Relaxed structures: amorphous SiO2/HfO2 with an oxide layer of 50% Mo and 50% Pa

Each slab has the added oxide between SiO2 below and HfO2 above. Learned potentials melted, quenched and relaxed it. DFT then relaxed only its middle, for up to 12 steps.

A slab (Hf24Mo4O118Pa4Si24), relaxed in r2SCAN:
174
Lattice="10.5 0 0 0 10.5 0 0 0 30" pbc="T T F"
O 6.755 5.609 5.206
O 3.919 6.022 5.196
O 9.316 6.219 5.213
O 10.026 8.776 5.212
O 8.464 3.611 5.38
O 1.366 6.71 5.378
O 8.96 0.891 5.595
Si 8.218 5.173 5.779
Si 10.4 7.28 5.78
O 2.693 2.35 5.893
O 5.055 3.831 5.947
Si 5.292 5.45 5.879
O 0.951 0.298 6.06
Si 9.948 10.167 6.062
Si 2.692 6.386 6.23
Si 8.991 2.382 6.299
O 4.995 1.237 6.587
Si 4.161 2.634 6.564
O 0.071 2.704 6.572
Si 1.38 1.749 6.658
O 3.12 7.67 7.124
O 5.401 6.365 7.246
O 5.299 9.043 7.198
O 2.547 5.173 7.323
O 8.339 5.241 7.398
O 10.437 7.407 7.411
O 9.418 9.768 7.561
Si 5.199 0.071 7.713
O 8.08 2.36 7.653
Si 4.609 7.704 7.781
O 3.86 3.095 8.087
O 1.715 1.569 8.222
O 6.625 0.3 8.421
Si 9.597 8.398 8.411
O 3.906 0.121 8.692
Si 3.162 4.442 8.651
O 8.208 7.57 8.68
Si 8.342 5.941 8.839
Si 7.482 1.561 8.903
Si 2.598 0.809 9.331
O 4.385 5.162 9.434
O 4.46 7.697 9.412
O 7.176 5.264 9.698
O 9.72 5.773 9.723
O 8.691 0.981 9.797
O 2.018 4.274 9.775
O 6.545 2.431 9.907
O 10.287 8.667 9.86
O 1.641 10.266 10.065
O 3.096 1.84 10.438
Si 4.383 6.434 10.448
Si 0.538 9.573 11.011
Si 8.488 0.596 11.349
Si 2.157 4.738 11.341
Si 6.908 5.377 11.29
Si 9.893 5.965 11.33
O 3.044 6.139 11.352
O 5.714 6.476 11.391
Si 6.434 2.526 11.534
O 7.317 9.967 11.565
O 9.93 0.036 11.761
O 0.627 5.01 11.814
O 6.293 4.06 11.948
Si 3.469 2.052 11.973
O 8.394 5.538 11.959
O 5.084 1.843 12.094
O 7.824 1.875 12.121
O 9.994 7.354 12.119
O 2.892 3.572 12.243
O 4.679 9.024 12.35
O 1.422 9.197 12.348
O 2.864 0.885 12.904
Mo 6.209 9.39 12.96
O 7.057 7.88 13.421
Si 2.051 10.114 13.519
Pa 9.021 6.987 14.155
O 6.029 0.023 14.297
O 0.888 0.486 14.423
O 7.595 5.213 14.481
O 2.787 9.224 14.656
O 5.87 2.796 14.894
O 0.149 6.603 14.87
O 8.558 9.086 15.37
O 1.826 4.265 15.463
O 3.991 6.139 15.583
O 3.161 1.525 15.773
Pa 6.274 4.81 15.911
O 5.847 8.238 15.873
Mo 1.522 1.036 16.068
Pa 5.506 1.427 16.298
O 8.163 6.797 16.36
Mo 2.923 4.947 16.528
Pa 3.502 8.312 16.541
Mo 7.451 8.453 16.584
O 4.271 3.745 16.659
O 0.737 2.339 16.908
O 4.264 10.047 16.911
O 2.049 6.674 17.095
O 1.45 10.052 17.061
O 6.843 10.333 17.125
O 6.717 3.022 17.218
O 5.909 6.188 17.35
O 2.507 4.584 18.448
O 7.798 8.352 18.522
O 2.709 8.457 18.746
O 5.223 1.337 18.805
O 2.492 1.281 18.887
O 0.086 4.805 18.978
O 7.764 4.799 18.975
O 0.134 8.249 18.958
O 5.335 8.288 19.009
O 10.498 1.2 19.07
O 7.711 1.316 19.13
Hf 1.263 6.516 19.058
Hf 1.205 2.934 19.171
O 5.258 4.7 19.207
Hf 6.586 10.098 19.22
Hf 6.637 3.067 19.341
Hf 6.464 6.435 19.289
Hf 1.333 10.052 19.273
Hf 3.897 1.298 20.414
O 2.756 6.482 20.4
Hf 3.939 8.317 20.449
Hf 9.136 1.268 20.528
Hf 3.845 4.738 20.526
Hf 9.176 4.824 20.462
Hf 9.246 8.264 20.46
O 2.7 3.078 20.597
O 8.029 6.649 20.623
O 8.028 9.894 20.643
O 2.76 10.031 20.729
O 8.063 3.092 20.812
O 0.055 3.026 20.886
O 0.069 6.537 20.908
O 0.056 9.977 20.944
O 5.277 10.101 20.867
O 5.26 2.914 20.957
O 5.235 6.56 20.961
O 4.141 1.274 22.598
O 9.391 1.279 22.596
O 4.145 4.775 22.599
O 9.394 4.78 22.597
O 4.147 8.28 22.601
O 9.398 8.272 22.599
O 1.416 1.274 22.792
O 6.666 1.275 22.795
O 1.42 4.775 22.794
O 6.67 4.776 22.793
O 1.425 8.274 22.792
O 6.672 8.273 22.794
Hf 0.302 3.025 23.079
Hf 5.552 3.025 23.082
Hf 0.304 6.525 23.083
Hf 5.556 6.524 23.083
Hf 0.305 10.023 23.079
Hf 5.553 10.023 23.083
Hf 2.887 1.273 24.181
Hf 8.137 1.275 24.18
Hf 2.887 4.772 24.182
Hf 8.139 4.775 24.182
Hf 2.891 8.273 24.184
Hf 8.141 8.273 24.183
O 9.429 3.027 24.548
O 9.431 10.027 24.547
O 1.738 3.022 24.608
O 4.179 3.024 24.551
O 6.989 3.026 24.609
O 1.741 6.524 24.612
O 4.182 6.522 24.552
O 6.992 6.524 24.611
O 9.433 6.524 24.554
O 1.74 10.022 24.608
O 4.182 10.025 24.556
O 6.991 10.023 24.609

A slab (Hf24Mo4O118Pa4Si24), relaxed in r2SCAN:
174
Lattice="10.5 0 0 0 10.5 0 0 0 31" pbc="T T F"
O 10.09 9.16 5.484
O 9.346 1.275 5.568
O 10.116 6.56 5.554
O 9.196 4.045 5.7
O 2.081 8.043 5.793
Si 0.441 7.893 6.065
O 7.469 5.895 6.234
Si 9.087 5.543 6.345
Si 9.2 10.285 6.26
O 4.703 9.292 6.384
O 7.614 9.796 6.356
Si 9.341 2.633 6.489
O 4.55 5.86 6.541
O 5.853 1.203 6.55
Si 3.198 8.731 6.866
Si 6.062 10.117 6.895
O 5.995 3.833 7.011
Si 6.083 5.442 7.007
O 0.166 2.857 7.391
Si 6.465 2.39 7.493
O 8.076 2.392 7.469
O 2.293 9.936 7.46
Si 3.392 6.002 7.742
O 0.282 7.858 7.707
O 10.027 10.475 7.665
O 1.754 5.787 7.808
O 9.614 5.577 7.922
O 3.493 7.612 8.018
Si 1.002 10.329 8.36
O 6.267 6.156 8.45
Si 0.398 6.431 8.517
O 6.15 9.936 8.512
O 3.85 4.76 8.712
O 1.461 1.271 8.941
Si 0.568 2.601 8.933
O 6.029 2.026 9.011
O 1.435 3.752 9.627
Si 5.221 5.421 9.625
Si 6.337 0.559 9.66
O 9.681 2.437 9.689
O 0.767 9.534 9.757
O 7.896 0.442 10.06
O 0.28 6.573 10.115
O 5.937 4.316 10.599
O 4.787 6.675 10.568
Si 8.851 1.558 10.714
O 5.422 0.414 10.964
Si 1.868 3.592 11.168
Si 0.397 9.918 11.285
O 7.936 2.66 11.422
O 2.551 2.16 11.471
O 9.925 0.7 11.581
O 2.88 4.776 11.557
Si 0.054 7.032 11.672
O 10.177 8.59 11.833
Si 6.706 3.599 11.866
O 0.507 3.722 12.072
Si 5.05 7.26 12.069
O 1.741 10.213 12.118
O 4.74 8.822 12.242
O 9.273 6.308 12.361
O 6.649 7.149 12.352
O 1.429 6.764 12.472
Si 5.139 10.363 12.46
Si 2.435 1.063 12.663
O 7.327 4.726 12.836
O 5.879 2.667 12.897
Si 2.618 5.718 12.866
Si 7.8 6.236 13.015
O 4.049 6.46 13.083
O 3.902 0.632 13.154
O 6.4 0.154 13.475
O 1.569 1.715 13.873
O 2.051 4.788 14.064
O 8.31 2.48 14.212
Pa 0.365 3.448 14.154
Mo 6.74 1.779 14.434
O 7.828 6.604 14.616
O 5.446 7.957 15.221
O 9.812 4.837 15.326
O 5.622 2.645 15.504
O 7.411 0.746 15.946
Mo 6.729 7.205 15.997
O 0.294 2.707 16.18
O 3.576 4.625 16.686
O 7.739 3.908 16.929
O 6.087 5.939 17.032
O 7.563 8.452 17.007
O 5.184 10.393 16.978
Mo 9.427 4.148 17.053
Pa 4.946 3.737 17.442
O 2.414 10.222 17.517
O 3.867 7.913 17.588
O 9.549 0.113 17.785
Pa 0.851 1.234 17.764
Pa 7.385 0.018 17.875
O 9.691 5.54 17.987
Mo 4.04 9.527 18.03
O 6.084 2.28 18.331
O 2.522 2.402 18.295
O 9.795 2.766 18.405
O 5.845 9.323 19.061
O 4.481 3.962 19.938
O 3.558 9.469 19.92
O 0.857 1.224 19.974
O 7.838 1.197 19.973
O 0.904 6.53 20.132
O 7.922 6.568 20.104
O 8.116 9.074 20.065
O 4.38 1.417 20.241
O 7.867 3.741 20.247
O 4.411 6.861 20.191
O 0.811 9.002 20.186
O 0.867 3.714 20.319
Hf 2.635 2.528 20.391
Hf 6.288 7.739 20.38
Hf 6.152 2.47 20.461
Hf 9.584 2.582 20.461
Hf 2.534 7.718 20.532
Hf 9.68 7.686 20.504
Hf 4.423 5.216 21.624
Hf 7.901 10.378 21.628
Hf 4.311 10.465 21.65
Hf 0.904 5.145 21.688
Hf 7.88 5.16 21.676
Hf 0.848 10.375 21.65
O 9.616 1.024 21.828
O 2.541 1.041 21.871
O 6.171 0.993 21.901
O 6.169 6.278 21.899
O 9.642 6.278 21.946
O 2.65 6.276 21.953
O 6.078 8.985 21.965
O 2.755 3.777 22.059
O 6.058 3.759 22.099
O 9.602 3.774 22.141
O 2.625 8.983 22.148
O 9.617 8.97 22.136
O 0.866 4.894 23.778
O 4.381 4.891 23.78
O 7.87 4.897 23.781
O 0.871 10.146 23.781
O 4.382 10.141 23.785
O 7.882 10.146 23.783
O 0.871 2.37 23.972
O 4.374 2.365 23.969
O 7.871 2.37 23.974
O 0.876 7.621 23.967
O 4.379 7.618 23.973
O 7.877 7.619 23.978
Hf 2.622 3.484 24.259
Hf 6.123 3.488 24.264
Hf 9.62 3.489 24.262
Hf 2.627 8.737 24.264
Hf 6.13 8.736 24.267
Hf 9.627 8.741 24.265
Hf 0.872 0.904 25.363
Hf 4.375 0.903 25.364
Hf 7.874 0.903 25.364
Hf 0.873 6.154 25.358
Hf 4.376 6.151 25.361
Hf 7.876 6.151 25.365
O 2.623 4.861 25.724
O 6.125 4.861 25.737
O 9.621 4.862 25.733
O 2.624 10.112 25.732
O 6.131 10.113 25.736
O 9.627 10.113 25.738
O 2.623 2.053 25.789
O 6.12 2.054 25.793
O 9.622 2.055 25.791
O 2.624 7.301 25.79
O 6.124 7.303 25.795
O 9.63 7.304 25.791

A slab (Hf24Mo4O118Pa4Si24), relaxed in r2SCAN:
174
Lattice="10.5 0 0 0 10.5 0 0 0 30" pbc="T T F"
O 8.869 8.301 5.108
O 10.175 5.834 5.23
O 0.759 0.532 5.366
O 0.396 3.266 5.411
O 6.502 7.397 5.355
O 6.655 10.052 5.358
O 6.299 2.237 5.495
O 8.28 4 5.51
O 0.887 8.255 5.67
Si 10.03 7.358 5.796
Si 7.415 8.677 5.753
Si 9.808 4.388 5.904
O 5.803 4.938 5.907
Si 6.811 3.659 6.101
Si 0.844 1.93 6.216
Si 6.358 0.833 6.34
Si 0.954 9.727 6.351
Si 6.037 6.415 6.551
O 2.39 1.992 6.779
O 2.43 9.941 7.019
O 4.859 0.7 7.056
O 7.738 0.859 7.238
O 4.779 7.23 7.193
O 10.222 1.77 7.416
O 9.678 7.114 7.359
O 7.6 8.695 7.395
O 10.159 9.803 7.373
Si 3.263 0.778 7.49
O 9.866 4.404 7.519
O 6.827 3.411 7.698
O 7.197 6.24 7.709
Si 9.21 0.554 7.885
Si 8.287 7.394 8.128
O 2.878 5.903 8.26
O 4.265 3.652 8.517
Si 3.914 7.117 8.536
O 1.613 3.735 8.757
Si 0.079 4.224 8.948
Si 5.841 3.445 8.968
Si 2.987 4.496 9.043
O 3.183 0.879 9.09
O 3.03 8.349 9.1
O 8.877 0.337 9.455
O 5.922 1.996 9.676
O 0.046 5.622 9.729
O 8.651 7.446 9.684
O 4.846 6.687 9.796
O 9.957 3.1 9.951
O 6.385 4.484 10.104
O 0.697 8.044 10.382
Si 10.008 6.953 10.462
O 3.214 4.808 10.626
Si 2.271 8.35 10.553
Si 2.857 0.804 10.663
Si 8.515 0.239 11.03
O 1.603 1.777 10.965
Si 4.072 6.126 11.125
O 2.404 9.835 11.147
Si 5.728 1.684 11.249
Si 0.127 2.368 11.237
O 6.957 0.643 11.548
O 4.212 1.18 11.479
O 2.979 7.257 11.548
O 9.551 1.271 11.747
Si 6.323 4.522 11.741
O 8.56 9.309 11.713
O 9.699 6.603 11.993
O 5.965 2.995 12.177
O 5.144 5.56 12.192
O 5.727 8.432 12.22
O 7.713 4.946 12.424
O 0.297 3.413 12.474
Si 8.716 6.027 13.136
Pa 7.028 9.087 13.29
O 7.899 7.193 13.859
O 9.754 9.491 14.036
O 5.03 10.277 14.131
O 9.677 5.232 14.216
O 0.989 1.246 14.308
Pa 0.207 3.465 14.538
Mo 0.481 10.153 14.99
O 7.471 0.192 15.118
O 2.291 3.782 15.216
O 8.984 2.716 15.37
O 1.627 8.804 15.434
O 5.973 8.33 15.668
Pa 5.307 0.127 15.985
O 3.294 1.444 16.278
O 10.159 0.202 16.469
O 3.793 6.665 16.555
O 6.266 1.881 16.701
Pa 8.257 1.32 16.788
Mo 2.68 2.994 16.819
O 6.496 6.055 16.934
Mo 5.404 7.342 17.007
Hf 1.97 7.491 17.031
O 0.751 3.21 17.142
O 3.937 4.102 17.339
O 4.029 9.254 17.333
O 0.788 5.993 17.391
O 7.231 10.079 17.557
O 0.637 8.884 17.945
O 8.633 2.794 18.711
Hf 0.282 4.456 18.709
O 2.655 2.482 18.791
O 5.731 8.003 18.832
O 2.619 7.638 18.929
O 9.248 0.256 19.16
O 5.654 2.892 19.23
O 9.003 5.393 19.174
O 5.584 5.397 19.312
O 9.068 8.329 19.346
O 5.494 0.059 19.386
O 2.089 5.017 19.445
Hf 3.798 9.397 19.4
O 1.953 10.415 19.375
Hf 3.951 4.101 19.496
Hf 7.272 4.162 19.527
Mo 0.186 9.523 19.499
Hf 7.325 9.503 19.485
O 0.357 2.863 20.283
Hf 2.095 1.632 20.605
Hf 9.14 1.784 20.615
Hf 5.545 1.578 20.728
Hf 2.17 6.671 20.677
Hf 9.039 6.796 20.695
Hf 5.586 6.866 20.714
O 0.581 8.247 20.727
O 7.23 8.036 20.939
O 3.953 8.069 20.927
O 3.795 2.8 21.033
O 7.443 2.877 21.038
O 3.764 0.308 21.121
O 7.413 0.339 21.061
O 0.28 0.388 21.131
O 0.302 5.743 21.122
O 3.862 5.524 21.165
O 7.384 5.537 21.151
O 2.089 1.482 22.805
O 5.593 1.478 22.804
O 9.097 1.481 22.809
O 2.093 6.733 22.817
O 5.595 6.728 22.814
O 9.1 6.731 22.813
O 2.096 4.206 23.013
O 5.592 4.202 23.003
O 9.098 4.205 23.008
O 2.097 9.453 23.005
O 5.598 9.451 22.999
O 9.101 9.453 23.003
Hf 0.348 0.072 23.291
Hf 3.847 0.068 23.285
Hf 7.349 0.069 23.288
Hf 0.347 5.322 23.301
Hf 3.846 5.32 23.3
Hf 7.345 5.319 23.294
Hf 2.094 2.73 24.395
Hf 5.593 2.73 24.39
Hf 9.095 2.733 24.395
Hf 2.098 7.987 24.4
Hf 5.599 7.984 24.395
Hf 9.1 7.985 24.395
O 0.345 1.44 24.765
O 3.843 1.437 24.756
O 7.344 1.437 24.761
O 0.344 3.881 24.827
O 3.847 3.879 24.828
O 7.342 3.879 24.818
O 0.347 6.692 24.775
O 3.847 6.691 24.771
O 7.35 6.689 24.765
O 0.348 9.136 24.823
O 3.85 9.134 24.818
O 7.348 9.131 24.816

A slab (Hf24Mo4O118Pa4Si24), relaxed in r2SCAN:
174
Lattice="10.5 0 0 0 10.5 0 0 0 30" pbc="T T F"
O 3.032 5.545 5.119
O 3.666 2.724 5.196
O 1.016 7.548 5.153
O 10.329 9.98 5.344
O 8.821 7.913 5.42
O 6.169 8.656 5.544
O 4.324 0.111 5.58
O 1.853 0.997 5.727
O 9.912 2.078 5.84
O 6.963 6.157 5.784
Si 2.386 6.914 5.801
O 3.54 8.05 5.781
Si 10.304 8.427 5.822
Si 3.625 4.202 5.885
Si 3.38 1.358 6.047
Si 7.364 7.682 6.087
Si 4.714 9.126 6.125
Si 0.332 0.782 6.162
O 7.902 3.769 6.272
O 5.187 4.408 6.253
O 10.488 4.592 6.564
Si 6.7 4.818 6.63
Si 9.413 3.357 6.707
O 2.556 3.998 7.108
O 1.871 6.428 7.284
Si 1.29 4.928 7.52
O 10.494 8.426 7.452
O 3.558 1.579 7.654
O 7.48 7.823 7.687
O 4.841 9.188 7.726
O 0.295 0.471 7.766
O 6.757 5.049 8.241
O 9.469 2.91 8.268
Si 10.331 9.633 8.541
O 4.723 3.605 8.868
O 0.9 4.513 9.034
Si 4.091 2.011 9.085
Si 7.76 8.219 9.216
O 8.939 9.339 9.269
Si 5.066 9.599 9.281
Si 5.649 4.855 9.432
O 5.066 0.732 9.498
Si 10.23 3.495 9.57
O 4.739 6.173 9.789
O 6.477 8.996 9.8
O 0.897 10.04 9.79
O 2.765 1.792 10.006
O 8.119 6.861 10.007
O 3.959 8.731 10.119
Si 1.391 0.988 10.42
O 0.273 2.192 10.367
O 9.241 4.406 10.443
O 6.634 4.697 10.71
Si 8.08 5.454 10.844
Si 3.999 7.244 10.793
O 2.493 6.682 11.056
O 1.636 0.592 11.979
O 7.68 2.302 12.248
O 0.164 7.063 12.29
O 4.682 7.397 12.286
O 8.323 5.861 12.37
Si 1.633 6.438 12.414
O 1.492 4.849 12.788
O 5 2.09 12.92
O 9.804 0.895 13.189
Si 0.907 0.967 13.344
O 8.615 8.649 13.279
Mo 9.156 7.091 13.532
Mo 8.405 2.032 13.733
O 2.483 7.074 13.652
Si 3.993 7.675 13.745
O 1.316 2.448 13.832
O 3.821 9.285 14.03
Si 1.84 3.946 14.075
O 8.91 3.643 14.315
O 3.477 3.926 14.262
Mo 4.943 2.831 14.421
O 6.245 3.975 14.431
O 1.496 0.006 14.528
O 7.048 1.413 14.799
O 7.889 6.417 14.753
O 10.437 6.976 14.896
O 4.743 7.088 15.028
Si 3.032 10.285 14.981
O 3.855 1.208 15.146
O 1.252 4.375 15.505
O 9.516 1.502 15.731
Pa 7.849 4.785 16.068
O 8.559 9.6 16.337
O 4.826 2.816 16.633
O 3.046 10.066 16.61
Hf 7.818 0.829 16.837
Pa 0.724 6.165 16.76
O 5.732 0.463 16.95
O 5.882 5.225 16.855
O 8.984 6.468 17.037
Hf 4.73 6.848 16.994
O 2.6 7.288 16.961
Pa 0.375 2.129 17.082
O 7.267 3.003 17.082
Mo 4.15 1.183 17.231
O 9.721 4.028 17.273
O 2.488 2.256 17.443
O 6.392 7.942 17.476
Hf 8.629 8.277 17.751
O 0.204 8.069 18.045
O 9.162 1.531 18.278
O 1.461 5.141 18.309
Hf 5.864 3.827 18.513
O 1.018 0.229 18.632
O 4.146 5.121 18.689
O 7.47 10.201 18.688
O 7.554 5.011 18.777
O 4.269 7.822 18.814
Pa 2.135 8.84 18.787
O 4.06 10.403 18.796
O 4.435 2.375 19.077
O 0.587 2.899 19.169
Hf 8.992 3.565 19.342
Hf 2.548 3.729 19.282
Hf 6.006 8.809 19.336
O 7.919 7.851 19.619
O 7.122 2.575 19.666
O 2.306 7.479 20.253
Hf 7.875 0.826 20.429
Hf 4.016 6.332 20.446
Hf 3.95 0.938 20.543
Hf 0.567 1.116 20.477
Hf 7.455 6.107 20.521
O 2.396 2.17 20.67
O 9.368 2.2 20.839
O 5.797 4.873 20.769
O 9.126 4.915 20.822
O 5.764 7.442 20.789
O 2.396 10.128 20.84
O 5.896 10.378 20.828
O 2.68 4.81 20.898
O 9.511 10.19 20.855
O 0.636 0.809 22.565
O 4.143 0.811 22.56
O 7.646 0.805 22.569
O 0.632 6.056 22.565
O 4.141 6.056 22.561
O 7.638 6.055 22.565
O 4.144 8.786 22.745
O 0.636 3.532 22.754
O 4.139 3.534 22.755
O 7.637 3.527 22.754
O 0.64 8.784 22.757
O 7.646 8.781 22.757
Hf 2.387 4.652 23.047
Hf 5.89 4.652 23.049
Hf 9.386 4.651 23.047
Hf 2.393 9.903 23.043
Hf 5.897 9.904 23.043
Hf 9.393 9.904 23.054
Hf 0.639 2.067 24.146
Hf 4.14 2.069 24.144
Hf 7.639 2.067 24.15
Hf 0.637 7.318 24.146
Hf 4.14 7.321 24.139
Hf 7.639 7.316 24.147
O 2.395 0.779 24.511
O 5.891 0.78 24.513
O 9.394 0.778 24.526
O 2.388 6.031 24.511
O 5.891 6.03 24.517
O 9.387 6.027 24.517
O 2.388 3.22 24.574
O 5.888 3.221 24.578
O 9.387 3.219 24.575
O 2.394 8.47 24.568
O 5.888 8.471 24.569
O 9.39 8.469 24.582

A slab (Hf24Mo4O118Pa4Si24), relaxed in r2SCAN:
174
Lattice="10.5 0 0 0 10.5 0 0 0 30" pbc="T T F"
O 9.397 2.346 5.106
O 0.727 4.237 5.14
O 8.346 4.826 5.113
Si 9.644 3.925 5.508
O 1.41 1.772 5.576
O 10.32 10.194 5.597
O 6.551 6.678 5.72
O 3.377 3.662 5.783
Si 10.37 1.303 5.892
Si 1.814 3.294 5.986
O 2.364 9.515 6.101
Si 7.235 5.285 6.23
O 4.699 8.564 6.325
O 6.019 4.172 6.375
O 4.219 6.012 6.644
Si 0.819 9.331 6.552
Si 5.361 7.169 6.712
Si 4.443 4.417 6.767
O 0.429 7.787 6.88
O 9.6 4.135 7.095
Si 3.451 9.07 7.229
O 9.992 1.498 7.474
O 1.483 3.366 7.584
O 7.773 5.666 7.739
O 2.749 7.837 8.067
O 0.869 9.965 8.052
Si 0.24 4.218 8.213
Si 1.226 7.245 8.229
O 5.928 7.349 8.239
O 4.053 10.207 8.232
O 4.112 3.984 8.292
O 0.948 5.666 8.325
Si 10.428 0.563 8.727
Si 7.196 6.611 8.882
O 8.326 7.64 9.369
O 8.936 0.479 9.483
O 6.202 0.851 9.459
Si 4.658 0.293 9.641
O 10.379 3.499 9.557
O 0.417 7.646 9.646
O 0.947 1.208 9.794
O 7.912 3.011 9.836
Si 3.959 4.082 9.917
O 3.556 1.406 9.989
Si 7.654 1.386 10.024
O 6.671 5.651 10.059
O 2.445 3.584 10.284
Si 9.521 7.13 10.348
O 4.073 5.643 10.399
Si 2.149 1.999 10.478
Si 9.159 3.865 10.524
O 9.28 5.499 10.503
O 5.07 3.343 10.889
O 4.58 9.887 10.987
Si 5.487 6.072 11.066
O 5.623 7.647 11.271
O 7.578 1.324 11.671
O 9.187 7.744 11.81
O 9.489 3.21 11.952
O 1.815 1.838 12.087
Si 4.729 8.709 12.069
O 10.038 0.116 12.256
O 5.827 5.379 12.488
O 3.387 7.963 12.584
Mo 9.084 1.318 12.913
Pa 5.866 3.38 12.939
O 0.932 7.617 12.876
O 3.606 3.434 13.239
Si 9.87 7.405 13.247
O 9.53 5.801 13.515
Si 2.141 8.436 13.527
O 5.479 9.136 13.452
O 2.36 10.048 13.644
Mo 2.05 2.774 13.652
O 5.724 1.507 13.916
O 7.978 3.373 13.905
O 1.137 4.281 13.893
O 10.357 2.212 14.054
O 8.134 0.558 14.174
Mo 9.611 4.1 14.214
O 9.497 8.196 14.576
O 6.047 6.866 14.85
O 5.653 4.199 14.917
Si 5.642 8.409 14.912
O 3.562 5.889 14.979
O 2.418 1.835 15.102
O 1.971 8.21 15.167
Mo 6.418 0.715 15.439
Si 5.106 5.619 15.409
O 6.723 9.402 15.617
Hf 2.901 10.298 15.558
O 4.286 8.644 15.806
O 9.641 4.294 15.866
O 4.779 0.692 16.222
O 7.381 1.646 16.485
Hf 3.044 7.022 16.545
Pa 9.997 8.218 16.746
O 1.479 10.258 16.847
O 4.904 5.953 17.003
O 1.223 6.556 17.103
O 8.689 6.782 17.105
O 8.789 9.828 17.058
O 3.296 7.405 18.645
O 10.202 2.086 18.731
Pa 8.393 0.709 18.756
O 3.316 2.106 18.839
O 6.767 4.81 18.82
O 3.382 10.048 18.788
O 6.564 10.038 18.785
Pa 1.558 0.766 18.922
O 6.594 2.055 18.889
O 3.141 4.91 18.886
O 10.175 4.889 18.88
O 10.23 7.47 18.948
O 10.319 10.045 18.909
O 6.667 7.305 18.955
Hf 5.044 5.947 19.11
Hf 8.412 6.049 19.099
Hf 1.38 5.968 19.18
Hf 4.974 0.766 19.292
Hf 6.746 3.43 20.383
Hf 10.154 3.425 20.36
Hf 3.199 3.473 20.388
Hf 3.28 8.608 20.359
Hf 6.699 8.645 20.4
Hf 10.234 8.719 20.49
O 8.436 9.783 20.488
O 4.979 4.511 20.588
O 8.454 4.545 20.648
O 1.571 9.764 20.59
O 8.47 1.993 20.741
O 1.414 4.494 20.659
O 4.966 9.791 20.725
O 1.466 1.986 20.773
O 1.526 7.236 20.808
O 4.892 7.222 20.812
O 8.482 7.263 20.836
O 4.939 1.997 20.881
O 3.214 3.126 22.5
O 6.714 3.128 22.501
O 10.208 3.13 22.502
O 3.214 8.378 22.512
O 6.715 8.38 22.513
O 10.207 8.382 22.514
O 3.216 0.6 22.698
O 6.717 0.6 22.701
O 10.215 0.602 22.701
O 3.216 5.853 22.704
O 6.718 5.853 22.705
O 10.217 5.855 22.708
Hf 1.466 1.716 22.983
Hf 4.967 1.715 22.983
Hf 8.465 1.718 22.986
Hf 1.466 6.968 22.997
Hf 4.968 6.967 22.997
Hf 8.466 6.971 23
Hf 3.216 4.378 24.086
Hf 6.717 4.377 24.088
Hf 10.216 4.379 24.089
Hf 3.216 9.633 24.092
Hf 6.716 9.633 24.095
Hf 10.215 9.635 24.096
O 1.467 0.28 24.514
O 4.965 0.28 24.515
O 8.466 0.282 24.517
O 1.465 3.085 24.454
O 4.966 3.084 24.455
O 8.464 3.085 24.461
O 1.47 5.525 24.52
O 4.966 5.524 24.519
O 8.468 5.526 24.521
O 1.463 8.339 24.467
O 4.965 8.338 24.469
O 8.463 8.339 24.475
